Relaxed point defects in SnGeO4 (I41md)

Each is one defect in a periodic cell, named by the atoms that it adds and removes. Nearby atoms may have rearranged, and its site needn't be the most stable one. Unless it was free, the lattice is the bulk crystal's, which may come from another functional.

Ge in place of one O atom (Ge17O63Sn16, charge +5, atomic moments summing to 0.7 μB), loosely relaxed in r2SCAN:
96
Lattice="6.5062 -6.5062 6.0736 6.5062 6.5062 6.0736 -6.5062 -6.5062 6.0736" pbc="T T T"
O -0.018 -1.127 1.713
O 2.013 0.042 2.99
Sn -3.241 -3.305 3.11
Sn 3.276 -3.247 3.089
Sn 3.318 3.282 3.105
O -1.227 -3.231 3.167
O 1.25 -3.19 3.212
Ge 0.237 -0.209 3.252
Ge -0.031 -3.324 4.583
O -0.024 -1.353 4.589
Sn 3.301 0.029 4.64
O -3.188 -4.484 4.72
O 3.314 -1.986 4.709
O 3.28 2.023 4.686
O 3.269 -4.448 4.768
O -1.262 -3.262 6.039
O 1.215 -3.266 6.03
O 5.253 3.279 6.039
Ge -3.15 -3.24 6.093
Ge 3.037 -3.134 6.084
Sn 6.48 0.09 6.11
Ge 3.258 3.205 6.083
O -2.019 -6.493 6.212
O 2.005 -6.535 6.203
O 1.989 0.006 6.199
O -4.5 -6.43 6.265
O 5.37 -3.484 6.257
O 4.486 0.048 6.252
O 4.539 -6.331 6.354
O 3.211 -4.438 7.538
O 3.22 -1.934 7.519
O 3.227 1.986 7.534
Ge -3.195 -6.49 7.618
Ge 4.966 -4.885 7.622
O -3.238 -4.509 7.555
Sn 6.94 -2.925 7.586
Ge 3.225 0.058 7.625
Sn 6.538 3.263 7.648
O 0.003 -7.796 7.738
Ge 3.006 -6.806 7.665
O 0.028 -5.328 7.733
Sn -0.024 -3.311 7.668
O 6.406 -1.116 7.742
O -0.021 -1.286 7.751
O 6.52 1.288 7.753
O 4.451 -6.293 8.882
O 5.287 -3.486 8.986
Ge -0.062 -6.563 9.148
O 1.924 -6.602 9.108
O -1.988 -6.523 9.065
Ge -0.012 -0.027 9.115
O 1.969 -0.02 9.07
O 4.506 0.039 9.061
O 8.457 0.017 9.073
O 1.26 -9.785 9.246
Sn 3.189 -3.076 9.2
Ge 6.466 0.076 9.154
O -1.225 -9.812 9.284
O 7.776 -3.391 9.288
O -1.227 -3.291 9.27
O 1.23 -3.282 9.26
O 6.461 -5.32 10.523
O -0.004 -5.246 10.547
O -0.033 -1.341 10.513
O 6.452 -1.332 10.515
Ge 0.041 -9.821 10.628
O -0.059 -7.824 10.638
O 6.509 1.253 10.608
O 3.323 -8.482 10.743
Sn 3.22 -6.46 10.71
O 3.264 -4.444 10.733
Ge -0.002 -3.307 10.664
Ge 6.517 -3.299 10.667
Sn 3.252 0.043 10.676
Sn 9.751 0.045 10.656
O 3.315 -1.96 10.824
O 9.795 -1.975 10.814
O 1.373 -9.825 11.992
O 5.248 -3.311 12.054
O 7.782 -3.283 12.069
O 1.277 -3.186 12.09
Sn 0.075 -0.176 12.081
Ge 3.264 -3.251 12.192
Sn 6.47 -0.076 12.188
O 1.979 -6.486 12.303
O 4.465 -6.509 12.311
Sn 6.476 -6.532 12.252
O 3.081 -8.497 13.616
O 3.241 -4.508 13.615
O 9.782 -2.058 13.611
O 3.266 -1.967 13.618
Ge 3.215 -6.46 13.707
Sn 6.513 -3.292 13.708
O 6.5 -5.285 13.825
O 4.503 -6.509 15.128
O 6.499 -5.293 16.662

Sn in place of one O atom (Ge16O63Sn17, charge +2), loosely relaxed in r2SCAN:
96
Lattice="6.5062 -6.5062 6.0736 6.5062 6.5062 6.0736 -6.5062 -6.5062 6.0736" pbc="T T T"
O -0.016 -1.281 1.611
Ge -0.009 -0.132 3.008
O 1.933 0.044 3.001
Sn -3.264 -3.276 3.094
Sn 3.224 -3.261 3.098
O -1.25 -3.268 3.191
O 1.217 -3.273 3.183
O -0.001 -1.331 4.494
Ge -0.016 -3.311 4.581
Sn 3.233 0.003 4.602
O -3.249 -4.519 4.7
O 3.208 -4.5 4.7
O 3.212 -2.008 4.699
O 3.195 2.048 4.706
O -1.268 -3.263 6.017
O 1.254 -3.251 6.015
O 5.206 -3.266 5.991
O 5.242 3.28 5.99
Sn 6.483 -6.497 6.1
Ge -3.252 -3.276 6.086
Ge 3.227 -3.259 6.085
Sn 6.475 -0.03 6.112
O -2.034 -6.582 6.21
O -4.519 -6.5 6.222
Sn -0.036 -6.46 6.156
O 1.983 -6.55 6.225
O 4.466 -6.542 6.175
Sn -0.005 -0.208 6.18
O 4.466 -0.002 6.207
O 1.976 0.072 6.205
Ge 3.373 3.221 6.194
O -3.191 -4.564 7.49
O 3.183 -4.528 7.506
O 3.186 -1.95 7.489
Ge -3.28 -6.521 7.614
Ge 3.236 -6.514 7.604
Sn 0.004 -3.303 7.628
Sn 6.474 -3.255 7.578
Ge 3.254 0.006 7.625
O 3.365 1.94 7.579
O -0.063 -7.758 7.74
O 6.473 -5.287 7.74
O 6.466 -1.24 7.739
O 6.467 1.24 7.703
Sn 6.487 3.227 7.655
O -0.05 -5.279 7.769
O 0.002 -1.31 7.81
O 1.934 -6.527 9.033
O 7.913 -3.171 8.985
O 1.976 -0.005 9.045
O 8.465 -0.009 9.03
O -2.024 -6.501 9.059
Ge -0.043 -6.541 9.148
O 4.479 -6.488 9.052
Sn -3.13 -3.299 9.07
O 5.151 -3.295 9.092
Sn 3.172 -3.193 9.091
O 4.524 -0.051 9.074
Ge 6.485 0.051 9.104
O -1.275 -9.783 9.289
O 1.23 -9.778 9.269
O 1.223 -3.333 9.265
O -1.2 -3.239 9.28
O -0.015 -7.798 10.571
O -0.025 -5.256 10.579
O 0.024 -1.288 10.579
O 6.606 -1.156 10.563
O 6.485 1.282 10.578
Ge -0.011 -9.773 10.659
Sn 3.151 -6.572 10.651
O 3.428 -4.512 10.745
Sn 5.645 -4.445 10.689
Ge 0.021 -3.269 10.663
Ge 7.467 -2.744 10.714
O 9.448 -2.06 10.746
Sn 3.227 -0.021 10.678
Sn 9.715 0.014 10.658
O 3.255 -8.548 10.771
O 3.197 -2.049 10.782
O 1.265 -9.774 12.074
O 1.256 -3.32 12.089
Ge 3.16 -3.222 12.248
O 1.989 -6.512 12.287
O 4.483 -6.466 12.252
O 5.041 -3.287 12.311
O 8.006 -3.127 12.445
O 3.346 -8.485 13.559
O 3.147 -4.548 13.641
Ge 3.238 -6.505 13.691
O 3.127 -1.961 13.66
O 9.928 -1.973 13.659
O 6.475 -5.316 13.788
Sn 6.459 -3.278 13.773
O 4.506 -6.55 15.138
Ge 6.499 -6.507 15.232
O 6.495 -5.242 16.636

Sn in place of one O atom (Ge16O63Sn17, charge +4), loosely relaxed in r2SCAN:
96
Lattice="6.5062 -6.5062 6.0736 6.5062 6.5062 6.0736 -6.5062 -6.5062 6.0736" pbc="T T T"
O -0.041 -1.202 1.682
O 1.915 0.009 2.963
Sn 3.253 -3.243 3.108
O -1.254 -3.277 3.193
O 1.232 -3.218 3.177
Ge 0.015 -0.18 3.196
Sn 3.363 3.032 3.154
Ge 0.017 -3.313 4.577
O -0.03 -1.345 4.588
Sn 3.169 -0.048 4.609
O -3.275 -4.548 4.678
O 3.189 -4.542 4.685
O 3.22 -2.027 4.705
O 3.195 1.938 4.772
O -1.218 -3.352 6.017
O 1.278 -3.317 6.033
O 5.179 -3.261 6.005
O 5.225 3.209 6.025
Sn -0.018 -6.542 6.129
Ge -3.074 -3.411 6.063
Ge 3.189 -3.244 6.082
Sn 6.34 0.139 6.091
O -2.032 -6.542 6.189
O 2.004 -6.534 6.228
O 4.489 -6.529 6.23
O 1.937 -0.05 6.22
O 4.382 0.025 6.228
O -4.532 -6.509 6.267
O -3.205 -4.618 7.53
O 3.19 -2.003 7.544
O 3.162 1.974 7.544
Ge -3.23 -6.568 7.619
Ge 3.221 -6.638 7.628
O 3.462 -4.542 7.554
Sn 5.726 -4.392 7.605
Sn 7.9 -1.945 7.614
Ge 3.145 -0.01 7.616
Sn 6.482 3.267 7.646
O -0.038 -7.763 7.748
O -0.004 -5.293 7.743
Sn 0.028 -3.268 7.654
O -0.09 -1.253 7.74
O 6.153 -1.169 7.743
O 6.515 1.262 7.767
O 8.516 -0.239 8.929
O 1.98 -6.553 9.05
O -2.026 -6.513 9.087
Ge -0.029 -6.53 9.137
O 4.54 -6.498 9.064
O 7.78 -3.272 9.144
O 1.918 -0.039 9.06
O 4.39 0.067 9.071
Sn 3.226 -9.785 9.166
O 5.247 -3.308 9.236
Sn 3.207 -3.235 9.189
Ge 6.226 0.076 9.166
O -1.253 -9.769 9.275
O 1.217 -9.732 9.288
O -1.197 -3.304 9.27
O 1.24 -3.263 9.26
O 6.518 -5.27 10.539
O -0.028 -1.314 10.535
O 6.466 -1.269 10.514
O -0.029 -7.75 10.623
O 0.04 -5.218 10.55
Ge 6.499 -3.237 10.622
O 6.517 1.247 10.57
Ge -0.02 -9.738 10.686
Sn 3.192 -6.553 10.687
Ge 0.013 -3.263 10.673
Sn 9.731 -0.063 10.674
Sn 3.16 -0.03 10.698
O 3.301 -8.566 10.815
O 3.174 -4.531 10.803
O 9.77 -2.078 10.75
O 3.252 -2.017 10.779
O 5.219 -3.285 12.069
O 1.259 -3.213 12.11
O 7.743 -3.23 12.059
Sn 0.002 -0.117 12.126
O 1.28 -9.756 12.158
Sn 6.463 -6.495 12.225
Ge 9.72 -3.279 12.19
Ge 3.258 -3.236 12.165
O 4.446 -6.477 12.29
O 1.937 -6.718 12.419
O 3.38 -8.647 13.623
O 3.191 -4.481 13.615
O 3.256 -1.995 13.617
O 9.763 -2.016 13.616
Ge 3.367 -6.278 13.731
Sn 6.491 -3.256 13.719
O 6.471 -5.259 13.818
Ge 6.502 -6.502 15.206
O 4.528 -6.446 15.155
O 6.523 -5.25 16.669

Sn in place of one O atom (Ge16O63Sn17, charge +6), loosely relaxed in r2SCAN:
96
Lattice="6.5062 -6.5062 6.0736 6.5062 6.5062 6.0736 -6.5062 -6.5062 6.0736" pbc="T T T"
O 0.085 -1.277 1.6
Sn -3.246 -3.251 3.091
Sn 3.265 -3.289 3.117
O 2.123 0.178 3.102
O -1.196 -3.077 3.225
O 1.228 -3.141 3.312
Ge 0.013 -3.512 4.625
Sn 3.584 -0.19 4.562
O -3.104 -4.472 4.706
O 3.266 -4.544 4.709
O 3.274 -2.089 4.741
O 3.35 1.985 4.724
O 1.301 -3.286 6.014
O -1.152 -2.965 5.971
O 1.887 0.102 5.991
O 1.978 -6.523 6.147
Ge 3.295 -3.327 6.114
O 5.248 -3.289 6.056
Sn 6.5 -0.031 6.142
O 5.364 3.233 6.057
Ge 3.58 3.295 6.148
O -1.997 -6.599 6.221
O 4.498 -6.592 6.249
O -4.472 -6.476 6.201
Sn -0.004 -6.51 6.178
Sn -0.154 -0.294 6.311
O 4.485 0.004 6.293
O 3.245 -4.58 7.533
O -3.092 -4.493 7.487
O 3.221 -1.994 7.53
O 3.204 1.998 7.482
Ge -3.228 -6.484 7.607
Ge 3.121 -6.543 7.554
Sn 0.065 -3.342 7.645
Sn 6.549 -3.253 7.636
Ge 3.227 -0.009 7.64
O 0.088 -7.846 7.694
O 6.46 -5.283 7.692
O 6.508 1.244 7.749
Sn 6.608 3.22 7.712
O 0.006 -5.308 7.751
O 6.47 -1.274 7.775
O 0.105 -1.357 7.889
Ge 6.039 -6.582 8.807
O -1.872 -6.588 8.968
O 4.305 -6.627 9.001
O 1.921 -6.526 9.043
O 4.526 0.022 9.035
Ge 0.04 -6.584 9.135
O 7.904 -3.427 9.133
Sn 3.224 -3.314 9.123
Sn -3.104 -3.129 9.06
O 8.445 -0.074 9.106
O 1.996 0.008 9.062
Ge 6.491 0.01 9.104
Ge 0.008 -0.015 9.184
O -1.242 -9.79 9.265
O 1.252 -9.826 9.277
O 5.302 -3.502 9.316
O -1.173 -3.3 9.269
O 1.271 -3.305 9.284
O 6.311 -6.104 10.483
Sn 7.892 -4.848 10.524
O -0.058 -7.812 10.596
O -0.025 -5.278 10.594
Ge 0.051 -3.307 10.647
O 0.022 -1.309 10.568
O 6.434 -1.204 10.568
O 6.444 1.208 10.585
Ge -0.015 -9.777 10.666
Sn 3.113 -6.501 10.712
O 3.611 -2.059 10.749
Sn 3.287 0.028 10.669
Sn 9.797 -0.033 10.673
O 3.202 -8.5 10.764
O 3.226 -4.496 10.801
O 9.735 -2.084 10.811
Ge 5.61 -2.718 10.88
O 7.215 -3.443 11.76
O 1.273 -9.82 12.083
Ge 3.195 -9.741 12.148
O 1.269 -3.208 12.084
Sn 0.026 -0.005 12.103
O 1.958 -6.516 12.338
O 4.421 -6.47 12.303
Ge 3.091 -3.298 12.279
O 4.938 -3.298 12.412
O 3.243 -8.448 13.545
O 9.691 -2.015 13.577
Ge 3.182 -6.498 13.732
O 3.053 -4.564 13.691
O 3.069 -1.962 13.687
O 6.509 -5.363 13.793
Sn 6.519 -3.354 13.763
O 4.511 -6.583 15.11
O 6.477 -5.243 16.623

Sn in place of one O atom (Ge16O63Sn17, charge +3, atomic moments summing to 0.8 μB), loosely relaxed in r2SCAN:
96
Lattice="6.5062 -6.5062 6.0736 6.5062 6.5062 6.0736 -6.5062 -6.5062 6.0736" pbc="T T T"
O -0.007 -1.296 1.58
Ge 0.014 -0.163 2.966
O 1.933 0.046 3.001
Sn -3.269 -3.28 3.094
Sn 3.221 -3.252 3.096
O 1.212 -3.257 3.184
O -1.25 -3.229 3.185
O 0.008 -1.271 4.482
Ge -0.022 -3.295 4.579
Sn 3.246 -0.003 4.602
O -3.239 -4.519 4.7
O 3.212 -4.486 4.703
O 3.21 -2.006 4.701
O 3.257 2.039 4.706
O 5.208 -3.258 6.001
O -1.27 -3.236 6.017
O 1.248 -3.241 6.01
O 5.243 3.297 5.99
Sn 6.484 -6.497 6.087
Ge -3.265 -3.28 6.087
Ge 3.233 -3.251 6.089
Sn 6.481 -0.043 6.112
O -2.036 -6.586 6.208
O 1.975 -6.551 6.209
O 4.462 -6.562 6.18
O -4.521 -6.493 6.221
Sn -0.046 -6.428 6.159
Sn 0.013 -0.184 6.194
O 4.475 -0.019 6.214
O 1.99 0.082 6.205
Ge 3.389 3.181 6.197
O -3.192 -4.572 7.484
O 3.204 -4.526 7.511
O 3.187 -1.953 7.491
Ge -3.279 -6.526 7.609
Ge 3.233 -6.51 7.601
Sn 0.006 -3.289 7.629
Sn 6.47 -3.261 7.596
Ge 3.258 -0.002 7.628
O 3.377 1.935 7.584
Sn 6.494 3.218 7.646
O -0.029 -7.753 7.728
O 6.454 -5.296 7.748
O 6.46 1.235 7.7
O -0.053 -5.267 7.779
O 0.009 -1.301 7.81
O 6.507 -1.251 7.756
O 1.954 -6.517 9.026
O 1.978 0.001 9.043
O 8.458 -0.004 9.043
O -2.022 -6.511 9.05
Ge -0.04 -6.541 9.149
O 4.512 -6.481 9.074
Sn -3.133 -3.333 9.066
O 5.171 -3.253 9.139
O 7.867 -3.336 9.087
Sn 3.173 -3.184 9.094
O 4.525 -0.058 9.071
Ge 6.473 0.063 9.104
O -1.279 -9.764 9.293
O 1.226 -9.789 9.263
O 1.223 -3.339 9.264
O -1.203 -3.214 9.28
O 0.005 -7.802 10.569
O -0.029 -5.262 10.577
O 0.031 -1.285 10.574
O 6.552 -1.157 10.57
O 6.473 1.293 10.57
Ge -0.01 -9.773 10.663
Sn 3.143 -6.585 10.657
O 3.437 -4.515 10.746
Sn 5.598 -4.453 10.701
Ge 0.023 -3.271 10.664
Ge 7.546 -2.628 10.718
O 9.403 -2.056 10.738
Sn 3.226 -0.021 10.675
Sn 9.727 0.037 10.656
O 3.234 -8.554 10.774
O 3.182 -2.046 10.782
O 1.26 -9.791 12.088
O 1.26 -3.335 12.085
O 4.49 -6.473 12.248
Ge 3.156 -3.21 12.245
O 1.992 -6.498 12.295
O 5.075 -3.238 12.268
O 7.952 -3.28 12.363
O 3.288 -8.501 13.579
O 3.18 -4.537 13.635
O 9.855 -1.991 13.635
Ge 3.237 -6.504 13.695
O 3.132 -1.96 13.655
O 6.46 -5.308 13.799
Sn 6.446 -3.271 13.772
O 4.501 -6.562 15.136
Ge 6.503 -6.506 15.235
O 6.477 -5.237 16.636

Sn in place of one O atom (Ge16O63Sn17, charge +1, atomic moments summing to 0.8 μB), loosely relaxed in r2SCAN:
96
Lattice="6.5062 -6.5062 6.0736 6.5062 6.5062 6.0736 -6.5062 -6.5062 6.0736" pbc="T T T"
O -0.01 -1.266 1.618
Ge 0.003 -0.086 3.011
O 1.978 0.043 2.977
Sn -3.264 -3.278 3.093
Sn 3.223 -3.266 3.097
O -1.252 -3.267 3.19
O 1.219 -3.283 3.182
O 0.014 -1.352 4.512
Ge -0.015 -3.282 4.586
Sn 3.23 -0.006 4.601
O -3.251 -4.524 4.697
O 3.218 -4.505 4.699
O 3.205 -2.014 4.699
O 3.203 2.042 4.706
O -1.273 -3.277 6.022
O 1.263 -3.277 6.02
O 5.199 -3.247 5.986
O 5.241 3.287 5.99
Sn 6.485 -6.498 6.092
Ge -3.254 -3.279 6.085
Ge 3.227 -3.262 6.087
Sn 6.468 -0.029 6.111
O -2.027 -6.588 6.202
O 4.461 -6.557 6.175
O -4.51 -6.511 6.214
O 1.98 -6.549 6.224
Sn -0.034 -6.442 6.156
Sn -0.021 -0.139 6.167
O 4.468 -0.01 6.206
O 1.993 0.056 6.218
Ge 3.368 3.219 6.194
O -3.184 -4.573 7.484
O 3.187 -4.534 7.504
O 3.195 -1.963 7.502
Ge -3.267 -6.528 7.611
Ge 3.23 -6.517 7.609
Sn 0.009 -3.276 7.623
Sn 6.468 -3.255 7.574
Ge 3.251 -0.005 7.624
O 3.37 1.936 7.579
O -0.056 -7.749 7.733
O 6.478 -5.266 7.668
O 6.459 -1.236 7.744
O 6.46 1.25 7.701
Sn 6.488 3.244 7.659
O -0.051 -5.261 7.769
O 0.003 -1.288 7.786
O 1.914 -6.521 9.043
O 4.443 -6.493 9.045
O 7.918 -3.161 8.97
O 1.979 -0.009 9.048
O 8.456 -0.005 9.036
O -2.001 -6.504 9.065
Ge -0.043 -6.533 9.148
Sn -3.13 -3.313 9.068
O 5.163 -3.321 9.103
Sn 3.19 -3.217 9.101
O 4.524 -0.051 9.075
Ge 6.481 0.061 9.104
O -1.278 -9.766 9.29
O 1.231 -9.768 9.267
O 1.23 -3.326 9.262
O -1.199 -3.227 9.278
O -0.016 -7.795 10.572
O -0.032 -5.244 10.584
O 0.027 -1.292 10.576
O 6.608 -1.145 10.564
O 6.48 1.295 10.576
Ge -0.011 -9.77 10.658
Sn 3.147 -6.576 10.66
Sn 5.689 -4.487 10.711
Ge 0.025 -3.271 10.662
Ge 7.453 -2.746 10.702
O 9.447 -2.066 10.742
Sn 3.227 -0.028 10.675
Sn 9.716 0.008 10.661
O 3.25 -8.553 10.769
O 3.429 -4.522 10.757
O 3.196 -2.053 10.778
O 1.266 -9.762 12.069
O 1.259 -3.317 12.091
Ge 3.171 -3.229 12.246
O 1.964 -6.515 12.288
O 4.431 -6.516 12.287
O 5.044 -3.265 12.309
O 8.006 -3.125 12.443
O 3.33 -8.502 13.567
O 3.145 -4.553 13.644
Ge 3.22 -6.52 13.694
O 3.132 -1.967 13.657
O 9.921 -1.978 13.657
O 6.468 -5.297 13.84
Sn 6.456 -3.271 13.771
O 4.496 -6.565 15.145
Ge 6.495 -6.51 15.23
O 6.49 -5.237 16.636

Sn in place of one O atom (Ge16O63Sn17, charge +5, atomic moments summing to 0.7 μB), loosely relaxed in r2SCAN:
96
Lattice="6.5062 -6.5062 6.0736 6.5062 6.5062 6.0736 -6.5062 -6.5062 6.0736" pbc="T T T"
O 0.058 -1.255 1.622
Sn -3.252 -3.254 3.093
Sn 3.256 -3.298 3.115
O 2.009 0.168 3.134
O -1.208 -3.134 3.231
O 1.226 -3.142 3.323
Ge -0.008 -3.487 4.648
Sn 3.551 -0.194 4.576
O -3.166 -4.496 4.691
O 3.251 -4.546 4.714
O 3.272 -2.101 4.741
O 3.38 1.997 4.723
O 1.283 -3.31 6.039
O -1.235 -3.188 6.037
O 1.949 0.135 5.986
Ge 3.297 -3.332 6.119
O 5.251 -3.291 6.052
Sn -0.143 -0.481 6.145
Sn 6.518 -0.028 6.134
O 5.377 3.244 6.065
O -2.005 -6.581 6.221
O 4.494 -6.586 6.227
O -4.485 -6.507 6.197
Sn -0.001 -6.508 6.19
O 1.989 -6.539 6.175
Ge 3.599 3.319 6.158
O 4.506 0 6.287
O 3.254 -4.581 7.54
O -3.163 -4.528 7.514
O 3.217 -1.993 7.519
O 3.214 2.013 7.475
Ge -3.251 -6.494 7.608
Ge 3.172 -6.545 7.573
O 6.457 -5.26 7.648
Sn 6.572 -3.245 7.635
Ge 3.234 0.001 7.626
O 0.054 -7.861 7.71
Sn 0.051 -3.36 7.67
O 6.521 1.258 7.739
Sn 6.612 3.242 7.727
O 0.014 -5.329 7.78
O 6.483 -1.263 7.772
O 0.056 -1.378 7.877
Ge 6.186 -6.508 8.878
O -1.92 -6.58 8.979
O 4.395 -6.625 9.001
O 1.998 -0.007 9.037
O 4.527 0.032 9.03
Ge 0.052 -6.606 9.142
O 1.957 -6.55 9.052
Sn 3.223 -3.305 9.12
Sn -3.115 -3.139 9.061
O 8.446 -0.075 9.093
Ge -0.008 -0.016 9.119
Ge 6.492 0.032 9.1
O 7.895 -3.416 9.173
O -1.251 -9.819 9.263
O 1.246 -9.823 9.266
O 5.286 -3.411 9.28
O -1.186 -3.324 9.286
O 1.273 -3.308 9.291
O 6.191 -5.73 10.493
O -0.068 -7.822 10.591
O -0.019 -5.283 10.589
Sn 7.912 -4.782 10.642
O 0.017 -1.311 10.551
O 6.42 -1.178 10.566
O 6.477 1.215 10.589
Ge -0.014 -9.796 10.662
Sn 3.178 -6.508 10.704
Ge 0.053 -3.294 10.652
Sn 3.272 0.014 10.662
Sn 9.777 -0.032 10.669
O 3.238 -8.518 10.772
O 3.225 -4.493 10.79
O 3.59 -2.055 10.755
O 9.749 -2.08 10.811
Ge 5.629 -2.708 10.871
O 7.265 -3.317 11.811
O 1.28 -9.808 12.073
O 1.271 -3.203 12.09
Sn 0.009 -0.012 12.093
Ge 3.22 -9.773 12.151
O 1.974 -6.523 12.313
O 4.426 -6.479 12.318
Ge 3.093 -3.306 12.268
O 4.943 -3.306 12.386
O 3.239 -8.468 13.545
O 9.725 -2.006 13.59
Ge 3.195 -6.508 13.717
O 6.521 -5.418 13.692
O 3.053 -4.562 13.682
O 3.074 -1.965 13.689
Sn 6.505 -3.403 13.76
O 4.5 -6.57 15.112
O 6.488 -5.256 16.596
